Relaxed structures from a DFT study of Ta on Mo's site at the 1/2⟨111⟩ screw dislocation in Mo (Im-3m)

They can include metastable forms and reference structures, such as a clean host or a free molecule. Learned potentials proposed many of the starting structures, and made any amorphous part.

The defect in the dipole's cell (Mo692Ta), relaxed in PBEsol with the first 510 atoms held:
693
Lattice="26.8772 -24.396 1.3538 26.8772 24.396 -1.3538 0 0 8.1315" pbc="T T T"
Mo 27.551 21.079 -1.038
Mo 14.741 12.197 -0.55
Mo 18.612 9.994 -0.378
Mo 18.611 14.401 -0.379
Mo 18.619 5.584 -0.28
Mo 22.465 7.778 -0.258
Mo 26.304 9.98 -0.275
Mo 22.466 12.197 -0.3
Mo 26.304 14.414 -0.275
Mo 22.464 16.616 -0.258
Mo 30.125 16.645 -0.294
Mo 30.104 3.303 -0.164
Mo 26.291 5.543 -0.197
Mo 26.291 18.851 -0.195
Mo 30.104 21.093 -0.162
Mo 18.591 1.157 -0.052
Mo 9.552 3.385 -0.087
Mo 22.445 3.35 -0.132
Mo 26.25 1.105 -0.048
Mo 26.25 23.29 -0.046
Mo 9.573 7.785 0.066
Mo 33.864 -3.379 0.217
Mo 18.54 -3.298 0.217
Mo 37.721 -1.165 0.218
Mo 14.756 -1.093 0.219
Mo 46.767 -3.369 0.291
Mo 13.46 5.582 0.335
Mo 13.452 9.99 0.295
Mo 42.921 -1.168 0.367
Mo 4.481 -1.073 0.375
Mo 50.574 -1.123 0.409
Mo 46.715 1.072 0.525
Mo 8.275 1.167 0.533
Mo 17.328 7.789 0.514
Mo 17.321 12.197 0.467
Mo 37.745 -9.991 0.606
Mo 37.737 -5.582 0.565
Mo 4.43 3.369 0.609
Mo 21.183 9.991 0.593
Mo 25.027 12.197 0.622
Mo 21.183 14.403 0.593
Mo 28.854 14.42 0.602
Mo 13.476 1.164 0.683
Mo 17.332 3.379 0.684
Mo 28.844 5.531 0.683
Mo 21.181 5.573 0.682
Mo 25.023 7.767 0.661
Mo 25.022 16.627 0.661
Mo 21.18 18.821 0.681
Mo 28.843 18.864 0.685
Mo 41.624 -7.786 0.834
Mo 10.882 -3.336 0.824
Mo 28.804 1.088 0.845
Mo 24.998 3.333 0.777
Mo 8.274 5.585 0.841
Mo 24.997 21.062 0.779
Mo 24.946 -1.106 0.948
Mo 21.143 1.14 0.86
Mo 28.752 -3.35 1.032
Mo 41.644 -3.385 0.987
Mo 32.605 -1.158 0.952
Mo 17.288 -1.068 1.019
Mo 24.905 -18.852 1.096
Mo 45.495 -5.585 1.072
Mo 24.905 -5.544 1.097
Mo 21.092 -3.304 1.065
Mo 12.16 3.405 1.129
Mo 12.16 7.783 1.13
Mo 32.578 -18.811 1.182
Mo 28.732 -16.617 1.158
Mo 24.893 -14.415 1.175
Mo 28.731 -12.198 1.2
Mo 24.893 -9.98 1.175
Mo 21.071 -7.75 1.196
Mo 28.732 -7.779 1.159
Mo 32.578 -5.584 1.18
Mo 49.321 -3.351 1.222
Mo 7.031 -1.067 1.238
Mo 32.585 -14.402 1.279
Mo 32.585 -9.994 1.279
Mo 36.428 -3.385 1.264
Mo 45.468 -1.158 1.301
Mo 16.033 9.992 1.327
Mo 16.033 14.403 1.326
Mo 36.455 -12.198 1.45
Mo 36.449 -7.785 1.418
Mo 13.438 -3.337 1.432
Mo 3.176 1.141 1.397
Mo 49.269 1.088 1.41
Mo 16.046 5.584 1.418
Mo 19.9 7.787 1.502
Mo 23.747 9.985 1.53
Mo 19.897 12.197 1.456
Mo 27.58 12.197 1.513
Mo 23.747 14.409 1.53
Mo 19.899 16.607 1.502
Mo 31.394 18.871 1.538
Mo 40.328 -9.991 1.648
Mo 10.846 1.166 1.581
Mo 6.988 3.379 1.576
Mo 19.891 3.368 1.649
Mo 23.737 5.558 1.61
Mo 27.576 7.757 1.552
Mo 27.576 16.637 1.553
Mo 23.736 18.836 1.611
Mo 40.336 -5.583 1.687
Mo 31.358 1.073 1.729
Mo 16.045 1.166 1.726
Mo 27.551 3.316 1.671
Mo 27.551 21.079 1.672
Mo 27.5 -23.273 1.845
Mo 27.5 -1.123 1.845
Mo 23.697 1.122 1.766
Mo 23.645 -21.079 1.938
Mo 44.204 -7.79 1.866
Mo 23.645 -3.317 1.94
Mo 35.151 -1.167 1.885
Mo 19.838 -1.074 1.882
Mo 10.861 5.582 1.923
Mo 27.46 -18.837 2
Mo 27.46 -5.559 2.001
Mo 31.305 -3.369 1.962
Mo 44.208 -3.379 2.035
Mo 5.78 -3.297 2.04
Mo 40.35 -1.167 2.029
Mo 9.564 -1.092 2.039
Mo 23.621 -16.638 2.058
Mo 31.297 -16.608 2.109
Mo 27.449 -14.409 2.081
Mo 23.616 -12.198 2.098
Mo 27.449 -9.986 2.081
Mo 23.62 -7.758 2.059
Mo 31.297 -7.788 2.109
Mo 19.802 -5.525 2.075
Mo 15.989 -3.308 2.129
Mo 31.3 -12.198 2.155
Mo 35.15 -5.585 2.193
Mo 1.927 -1.089 2.201
Mo 48.02 -1.142 2.214
Mo 14.747 7.785 2.193
Mo 14.741 12.197 2.161
Mo 35.164 -14.403 2.285
Mo 35.163 -9.993 2.284
Mo 51.823 1.105 2.303
Mo 5.729 1.157 2.31
Mo 14.768 3.384 2.347
Mo 18.612 9.994 2.332
Mo 18.611 14.401 2.332
Mo 47.969 3.303 2.419
Mo 18.619 5.584 2.431
Mo 26.304 9.98 2.436
Mo 22.466 12.197 2.411
Mo 26.304 14.414 2.436
Mo 30.125 16.645 2.417
Mo 39.037 -12.198 2.483
Mo 39.036 -7.784 2.481
Mo 39.037 -3.406 2.482
Mo 12.159 -1.109 2.486
Mo 30.104 3.303 2.546
Mo 26.291 5.543 2.514
Mo 22.465 7.778 2.452
Mo 22.464 16.616 2.452
Mo 26.291 18.851 2.515
Mo 30.104 21.093 2.549
Mo 9.552 3.385 2.624
Mo 22.445 3.35 2.579
Mo 26.25 1.105 2.663
Mo 18.591 1.157 2.659
Mo 26.25 23.29 2.665
Mo 26.199 -21.062 2.832
Mo 42.922 -5.586 2.769
Mo 8.331 -3.307 2.838
Mo 26.198 -3.333 2.834
Mo 22.392 -1.089 2.766
Mo 30.053 -1.141 2.751
Mo 9.573 7.785 2.777
Mo 22.353 -18.865 2.926
Mo 30.016 -18.822 2.929
Mo 26.174 -16.628 2.949
Mo 26.174 -7.768 2.95
Mo 30.016 -5.574 2.929
Mo 22.352 -5.531 2.928
Mo 33.864 -3.379 2.928
Mo 18.54 -3.298 2.928
Mo 37.721 -1.165 2.929
Mo 14.756 -1.093 2.93
Mo 30.013 -14.404 3.018
Mo 26.17 -12.198 2.989
Mo 22.342 -9.975 3.01
Mo 30.013 -9.992 3.018
Mo 46.767 -3.369 3.001
Mo 13.46 5.582 3.046
Mo 13.452 9.99 3.005
Mo 33.869 -16.606 3.099
Mo 33.875 -12.198 3.144
Mo 33.869 -7.79 3.097
Mo 42.921 -1.168 3.078
Mo 4.481 -1.073 3.086
Mo 50.574 -1.123 3.12
Mo 46.715 1.072 3.236
Mo 8.275 1.167 3.243
Mo 17.328 7.789 3.224
Mo 17.321 12.197 3.178
Mo 37.745 -14.406 3.317
Mo 37.745 -9.991 3.316
Mo 37.737 -5.582 3.276
Mo 4.43 3.369 3.32
Mo 21.183 9.991 3.303
Mo 25.027 12.197 3.332
Mo 21.183 14.403 3.303
Mo 28.854 14.42 3.313
Mo 13.476 1.164 3.394
Mo 17.332 3.379 3.394
Mo 28.844 5.531 3.393
Mo 21.181 5.573 3.393
Mo 25.023 7.767 3.371
Mo 25.022 16.627 3.372
Mo 21.18 18.821 3.392
Mo 28.844 18.864 3.396
Mo 41.624 -7.786 3.545
Mo 10.882 -3.336 3.535
Mo 24.998 3.333 3.488
Mo 24.997 21.062 3.489
Mo 21.143 1.14 3.571
Mo 28.804 1.088 3.556
Mo 8.274 5.585 3.552
Mo 28.753 -21.045 3.743
Mo 28.752 -3.35 3.743
Mo 41.644 -3.385 3.697
Mo 32.605 -1.158 3.663
Mo 17.288 -1.068 3.73
Mo 24.946 -1.106 3.658
Mo 24.905 -18.852 3.806
Mo 45.495 -5.585 3.782
Mo 24.905 -5.544 3.808
Mo 21.092 -3.304 3.775
Mo 12.16 3.405 3.839
Mo 12.16 7.783 3.84
Mo 32.578 -18.811 3.893
Mo 28.732 -16.617 3.869
Mo 24.893 -14.415 3.885
Mo 28.731 -12.198 3.911
Mo 24.893 -9.98 3.886
Mo 21.071 -7.75 3.906
Mo 28.732 -7.779 3.869
Mo 32.578 -5.584 3.891
Mo 49.321 -3.351 3.932
Mo 7.031 -1.067 3.949
Mo 32.585 -14.402 3.989
Mo 32.585 -9.994 3.989
Mo 36.429 -3.385 3.975
Mo 45.468 -1.158 4.011
Mo 16.033 9.992 4.037
Mo 16.033 14.403 4.036
Mo 36.449 -7.785 4.129
Mo 13.438 -3.337 4.143
Mo 3.176 1.141 4.108
Mo 49.269 1.088 4.12
Mo 16.046 5.584 4.129
Mo 36.455 -12.198 4.161
Mo 19.9 7.787 4.213
Mo 23.747 9.985 4.24
Mo 19.897 12.197 4.166
Mo 27.58 12.197 4.223
Mo 23.747 14.409 4.24
Mo 19.899 16.607 4.212
Mo 31.394 18.871 4.248
Mo 10.846 1.166 4.292
Mo 6.988 3.379 4.286
Mo 23.737 5.558 4.321
Mo 27.576 7.757 4.262
Mo 27.576 16.637 4.264
Mo 23.736 18.836 4.321
Mo 40.328 -9.991 4.359
Mo 40.336 -5.583 4.398
Mo 31.358 1.073 4.439
Mo 16.045 1.166 4.437
Mo 27.551 3.316 4.381
Mo 19.891 3.368 4.359
Mo 27.551 21.079 4.383
Mo 23.697 1.122 4.476
Mo 27.5 -23.273 4.556
Mo 23.645 -21.079 4.649
Mo 44.204 -7.79 4.576
Mo 35.151 -1.167 4.596
Mo 19.838 -1.074 4.593
Mo 27.5 -1.123 4.556
Mo 10.861 5.582 4.634
Mo 27.46 -18.837 4.71
Mo 27.46 -5.559 4.711
Mo 31.305 -3.369 4.673
Mo 44.209 -3.379 4.746
Mo 23.645 -3.317 4.651
Mo 40.351 -1.167 4.739
Mo 9.564 -1.092 4.749
Mo 23.621 -16.638 4.768
Mo 31.297 -16.608 4.82
Mo 27.449 -14.409 4.792
Mo 23.616 -12.198 4.809
Mo 27.449 -9.986 4.792
Mo 23.62 -7.758 4.77
Mo 31.297 -7.788 4.819
Mo 19.802 -5.525 4.785
Mo 5.78 -3.298 4.751
Mo 15.989 -3.308 4.839
Mo 31.3 -12.198 4.865
Mo 35.15 -5.585 4.903
Mo 1.927 -1.089 4.911
Mo 48.02 -1.142 4.924
Mo 14.747 7.785 4.903
Mo 14.741 12.197 4.871
Mo 35.164 -14.403 4.996
Mo 35.163 -9.993 4.995
Mo 51.823 1.105 5.013
Mo 5.729 1.157 5.021
Mo 18.612 9.994 5.043
Mo 18.611 14.401 5.042
Mo 47.969 3.303 5.129
Mo 14.768 3.384 5.058
Mo 18.619 5.584 5.141
Mo 26.304 9.98 5.146
Mo 22.466 12.197 5.121
Mo 26.304 14.414 5.146
Mo 30.125 16.645 5.127
Mo 39.037 -12.198 5.193
Mo 39.036 -7.784 5.192
Mo 39.037 -3.406 5.193
Mo 12.159 -1.109 5.196
Mo 26.291 5.543 5.224
Mo 22.465 7.778 5.163
Mo 22.464 16.616 5.163
Mo 26.291 18.851 5.226
Mo 30.104 3.303 5.257
Mo 9.552 3.385 5.334
Mo 22.445 3.35 5.289
Mo 30.104 21.093 5.259
Mo 26.25 1.105 5.373
Mo 18.591 1.157 5.369
Mo 26.25 23.29 5.375
Mo 26.199 -21.062 5.543
Mo 42.922 -5.586 5.48
Mo 8.331 -3.307 5.549
Mo 26.198 -3.333 5.544
Mo 22.392 -1.089 5.476
Mo 30.053 -1.141 5.462
Mo 9.573 7.785 5.487
Mo 22.353 -18.865 5.636
Mo 30.016 -18.822 5.64
Mo 30.016 -5.574 5.639
Mo 22.352 -5.531 5.639
Mo 33.864 -3.379 5.638
Mo 18.54 -3.298 5.638
Mo 37.721 -1.164 5.639
Mo 14.756 -1.093 5.64
Mo 26.174 -16.628 5.66
Mo 30.013 -14.404 5.729
Mo 26.17 -12.198 5.7
Mo 22.342 -9.975 5.72
Mo 30.013 -9.992 5.729
Mo 26.174 -7.768 5.661
Mo 46.767 -3.369 5.712
Mo 13.452 9.99 5.716
Mo 33.869 -16.606 5.809
Mo 33.869 -7.79 5.808
Mo 42.921 -1.168 5.788
Mo 4.481 -1.073 5.796
Mo 50.574 -1.123 5.83
Mo 13.46 5.582 5.756
Mo 33.875 -12.198 5.854
Mo 46.715 1.072 5.946
Mo 17.328 7.789 5.935
Mo 17.321 12.197 5.888
Mo 37.745 -14.406 6.027
Mo 37.745 -9.991 6.027
Mo 37.737 -5.582 5.986
Mo 8.275 1.167 5.954
Mo 4.43 3.369 6.03
Mo 21.183 9.991 6.014
Mo 25.027 12.197 6.043
Mo 21.183 14.403 6.014
Mo 28.854 14.42 6.024
Mo 13.476 1.164 6.105
Mo 17.332 3.379 6.105
Mo 28.844 5.531 6.104
Mo 21.181 5.573 6.103
Mo 25.023 7.767 6.082
Mo 25.022 16.627 6.083
Mo 21.18 18.821 6.103
Mo 28.844 18.864 6.107
Mo 10.882 -3.336 6.245
Mo 24.998 3.333 6.198
Mo 24.997 21.062 6.2
Mo 41.624 -7.786 6.255
Mo 21.143 1.14 6.281
Mo 28.804 1.088 6.266
Mo 8.274 5.585 6.262
Mo 41.644 -3.385 6.408
Mo 32.605 -1.158 6.374
Mo 17.288 -1.068 6.44
Mo 24.946 -1.106 6.369
Mo 28.753 -21.045 6.454
Mo 24.905 -18.852 6.517
Mo 45.495 -5.585 6.493
Mo 24.905 -5.544 6.518
Mo 28.752 -3.35 6.453
Mo 21.092 -3.304 6.486
Mo 32.578 -18.811 6.603
Mo 28.732 -16.617 6.579
Mo 24.893 -14.415 6.596
Mo 28.731 -12.198 6.621
Mo 24.893 -9.98 6.596
Mo 21.071 -7.75 6.617
Mo 28.732 -7.779 6.58
Mo 32.578 -5.584 6.601
Mo 49.321 -3.351 6.643
Mo 12.16 3.405 6.55
Mo 12.16 7.783 6.551
Mo 32.585 -14.402 6.7
Mo 32.585 -9.994 6.7
Mo 36.428 -3.385 6.685
Mo 45.468 -1.158 6.722
Mo 7.031 -1.067 6.659
Mo 16.033 9.992 6.748
Mo 16.033 14.403 6.747
Mo 36.449 -7.785 6.839
Mo 3.176 1.141 6.819
Mo 49.269 1.088 6.83
Mo 16.046 5.584 6.839
Mo 36.455 -12.198 6.871
Mo 13.438 -3.337 6.854
Mo 19.9 7.787 6.924
Mo 19.897 12.197 6.877
Mo 27.58 12.197 6.934
Mo 19.899 16.607 6.923
Mo 10.846 1.166 7.003
Mo 6.988 3.379 6.997
Mo 23.737 5.558 7.032
Mo 27.576 7.757 6.973
Mo 23.747 9.985 6.951
Mo 23.747 14.409 6.951
Mo 27.576 16.637 6.974
Mo 23.736 18.836 7.032
Mo 31.394 18.871 6.959
Mo 40.328 -9.991 7.069
Mo 40.336 -5.583 7.108
Mo 31.358 1.073 7.149
Mo 16.045 1.166 7.148
Mo 27.551 3.316 7.092
Mo 19.891 3.368 7.07
Mo 23.697 1.122 7.187
Mo 27.5 -23.273 7.266
Mo 44.204 -7.79 7.287
Mo 35.152 -1.167 7.306
Mo 19.838 -1.074 7.304
Mo 27.5 -1.123 7.266
Mo 10.861 5.582 7.345
Mo 23.645 -21.079 7.359
Mo 27.46 -18.837 7.421
Mo 27.46 -5.559 7.421
Mo 31.305 -3.369 7.383
Mo 23.645 -3.317 7.361
Mo 40.351 -1.167 7.449
Mo 23.621 -16.638 7.479
Mo 31.297 -16.608 7.53
Mo 27.449 -14.409 7.502
Mo 23.616 -12.198 7.519
Mo 27.449 -9.986 7.502
Mo 23.62 -7.758 7.48
Mo 31.297 -7.788 7.529
Mo 19.802 -5.525 7.496
Mo 44.209 -3.379 7.457
Mo 5.78 -3.297 7.462
Mo 15.989 -3.308 7.55
Mo 9.564 -1.092 7.46
Mo 31.3 -12.198 7.575
Mo 35.15 -5.585 7.614
Mo 1.927 -1.089 7.622
Mo 48.02 -1.142 7.634
Mo 14.747 7.785 7.614
Mo 35.164 -14.403 7.705
Mo 35.163 -9.993 7.705
Mo 51.823 1.105 7.724
Mo 5.729 1.157 7.732
Mo 47.969 3.303 7.84
Mo 14.768 3.384 7.769
Mo 39.037 -12.198 7.903
Mo 39.036 -7.784 7.902
Mo 39.037 -3.406 7.904
Mo 12.159 -1.109 7.907
Mo 42.922 -5.586 8.191
Mo 22.392 -1.089 8.187
Mo 30.053 -1.141 8.172
Mo 26.199 -21.062 8.253
Mo 22.353 -18.865 8.346
Mo 30.016 -5.574 8.349
Mo 22.352 -5.531 8.349
Mo 8.33 -3.307 8.26
Mo 26.198 -3.333 8.254
Mo 30.016 -18.822 8.35
Mo 26.174 -16.628 8.37
Mo 30.013 -14.404 8.439
Mo 26.17 -12.198 8.41
Mo 22.342 -9.975 8.43
Mo 30.013 -9.992 8.439
Mo 26.174 -7.768 8.371
Mo 33.869 -16.606 8.519
Mo 33.869 -7.79 8.518
Mo 33.875 -12.198 8.564
Mo 37.745 -14.406 8.737
Mo 28.753 -21.045 9.164
Mo 37.752 12.213 -0.609
Mo 33.939 9.976 -0.442
Mo 33.943 14.42 -0.444
Mo 30.124 7.75 -0.295
Mo 30.127 12.198 -0.336
Mo 44.132 5.525 -0.095
Mo 40.316 3.332 0.077
Mo 40.311 7.763 0.155
Mo 36.49 14.414 0.347
Mo 36.49 5.543 0.407
Mo 36.485 9.981 0.353
Mo 14.707 -5.544 0.492
Mo 32.669 7.749 0.538
Mo 32.67 12.198 0.496
Mo 32.671 16.647 0.539
Mo 14.71 -9.978 0.556
Mo 28.853 9.975 0.602
Mo 10.886 -7.769 0.749
Mo 36.44 1.09 0.682
Mo 32.656 3.296 0.683
Mo 46.681 5.524 0.719
Mo 42.868 3.304 0.774
Mo 42.859 7.753 0.924
Mo 7.066 -5.527 0.996
Mo 39.038 1.106 1.126
Mo 39.038 5.548 1.131
Mo 21.073 -16.646 1.194
Mo 21.07 -12.198 1.237
Mo 39.035 9.985 1.152
Mo 17.256 -14.42 1.344
Mo 17.254 -9.976 1.346
Mo 17.254 -5.527 1.259
Mo 35.211 7.756 1.338
Mo 35.211 12.199 1.305
Mo 35.216 16.641 1.335
Mo 31.398 9.973 1.449
Mo 31.4 14.423 1.449
Mo 13.435 -12.194 1.524
Mo 13.434 -7.769 1.507
Mo 35.206 3.304 1.482
Mo 31.393 5.524 1.536
Mo 41.634 1.089 1.571
Mo 45.418 3.295 1.57
Mo 9.613 -5.543 1.763
Mo 41.585 5.539 1.85
Mo 41.592 9.98 1.911
Mo 37.76 7.763 2.108
Mo 37.759 12.203 2.095
Mo 19.801 -14.423 2.162
Mo 19.797 -9.973 2.163
Mo 37.758 3.333 2.177
Mo 15.983 -12.195 2.311
Mo 15.981 -7.757 2.277
Mo 33.941 9.976 2.268
Mo 33.943 14.42 2.265
Mo 44.166 1.065 2.373
Mo 33.943 5.526 2.35
Mo 30.124 7.749 2.415
Mo 30.126 12.198 2.374
Mo 12.161 -9.981 2.485
Mo 12.16 -5.554 2.483
Mo 33.907 1.066 2.592
Mo 44.131 5.526 2.616
Mo 40.316 3.333 2.789
Mo 40.314 7.763 2.86
Mo 22.343 -14.42 3.008
Mo 18.527 -16.647 3.072
Mo 18.527 -12.198 3.115
Mo 18.526 -7.749 3.074
Mo 36.488 5.539 3.117
Mo 36.482 9.981 3.059
Mo 36.488 14.418 3.058
Mo 14.707 -5.543 3.203
Mo 32.67 7.749 3.249
Mo 32.67 12.198 3.207
Mo 32.67 16.647 3.25
Mo 14.709 -9.979 3.265
Mo 28.854 9.975 3.312
Mo 36.44 1.089 3.393
Mo 32.655 3.296 3.394
Mo 46.681 5.524 3.429
Mo 10.886 -7.769 3.458
Mo 42.868 3.304 3.484
Mo 42.862 7.756 3.63
Mo 7.066 -5.527 3.707
Mo 39.037 1.106 3.835
Mo 39.034 5.548 3.837
Mo 39.039 9.986 3.817
Mo 21.073 -16.646 3.905
Mo 21.07 -12.197 3.948
Mo 17.254 -5.527 3.97
Mo 35.214 7.753 4.044
Mo 35.213 12.201 4.012
Mo 35.216 16.64 4.045
Mo 17.257 -14.42 4.054
Mo 17.253 -9.976 4.057
Mo 13.438 -12.192 4.229
Mo 13.434 -7.769 4.219
Mo 35.206 3.304 4.192
Mo 31.393 5.524 4.247
Mo 31.396 9.973 4.159
Mo 31.4 14.422 4.159
Mo 41.634 1.09 4.283
Mo 45.418 3.296 4.282
Mo 9.613 -5.542 4.474
Mo 41.583 5.543 4.561
Mo 41.589 9.98 4.616
Mo 37.762 7.764 4.813
Mo 37.761 12.202 4.8
Mo 19.799 -14.423 4.872
Mo 19.797 -9.973 4.873
Mo 37.758 3.333 4.889
Mo 15.986 -12.197 5.018
Mo 15.981 -7.756 4.987
Mo 33.942 9.976 4.978
Mo 33.942 14.421 4.977
Mo 44.166 1.065 5.083
Mo 33.941 5.525 5.062
Mo 30.124 7.75 5.126
Mo 30.127 12.198 5.085
Mo 12.158 -9.981 5.192
Mo 12.161 -5.555 5.193
Mo 33.908 1.066 5.303
Mo 44.132 5.526 5.326
Mo 40.315 3.334 5.498
Mo 40.321 7.753 5.563
Mo 22.344 -14.42 5.719
Mo 18.528 -16.647 5.783
Mo 18.527 -12.198 5.827
Mo 18.525 -7.75 5.785
Mo 36.488 5.538 5.827
Mo 36.466 9.981 5.765
Mo 36.487 14.419 5.768
Mo 14.707 -5.544 5.914
Mo 32.67 12.198 5.917
Mo 14.707 -9.982 5.976
Mo 32.67 7.749 5.958
Mo 28.853 9.975 6.023
Mo 32.671 16.647 5.96
Mo 36.44 1.091 6.103
Mo 32.656 3.296 6.105
Mo 46.681 5.524 6.14
Mo 10.886 -7.768 6.17
Mo 42.866 3.306 6.194
Mo 42.863 7.754 6.343
Mo 7.066 -5.527 6.418
Mo 39.038 1.106 6.546
Mo 39.037 5.548 6.549
Mo 21.073 -16.646 6.615
Ta 39.037 9.984 6.55
Mo 21.07 -12.198 6.658
Mo 17.254 -5.527 6.681
Mo 35.21 12.2 6.725
Mo 17.258 -14.42 6.764
Mo 17.253 -9.976 6.767
Mo 35.211 7.755 6.757
Mo 35.217 16.638 6.756
Mo 13.445 -12.183 6.933
Mo 13.433 -7.77 6.928
Mo 35.207 3.306 6.903
Mo 31.399 9.973 6.87
Mo 31.4 14.423 6.87
Mo 41.634 1.09 6.993
Mo 45.418 3.296 6.992
Mo 31.393 5.524 6.957
Mo 9.613 -5.543 7.184
Mo 41.586 5.538 7.271
Mo 41.608 9.98 7.336
Mo 37.753 7.753 7.536
Mo 19.798 -14.423 7.583
Mo 19.797 -9.973 7.584
Mo 37.759 3.334 7.599
Mo 15.987 -12.196 7.73
Mo 15.98 -7.759 7.698
Mo 44.166 1.066 7.793
Mo 33.942 5.525 7.772
Mo 12.159 -9.981 7.904
Mo 12.16 -5.554 7.904
Mo 33.907 1.065 8.013
Mo 22.344 -14.42 8.429
Mo 18.527 -16.647 8.494
Mo 18.527 -12.198 8.537
Mo 18.525 -7.75 8.495
